Relaxed structures from a DFT study of gaseous PBr3; name: phosphorus tribromide

They can include metastable forms and fragments. An ion may have rearranged or come apart. Learned potentials proposed many of the starting structures.

The neutral form of PBr3 (3 Br and 1 P atoms, singlet), relaxed in ωB97X-D3(BJ):
4
pbc="F F F"
P -0.63 -0.043 -0.427
Br 1.153 -1.132 -1.136
Br 0.233 1.958 -0.085
Br -0.756 -0.783 1.648

The cation of PBr3 (3 Br and 1 P atoms, charge +1, doublet), relaxed in ωB97X-D3(BJ):
4
pbc="F F F"
P -0.302 -0.101 -0.335
Br 1.511 -1.063 -0.829
Br -0.091 1.999 -0.305
Br -1.118 -0.835 1.469

The anion of PBr3 (3 Br and 1 P atoms, charge -1, doublet), relaxed in ωB97X-D3(BJ):
4
pbc="F F F"
P -0.039 0.156 -0.497
Br 0.937 -2.022 -1.247
Br -0.155 2.533 0.293
Br -0.743 -0.668 1.451
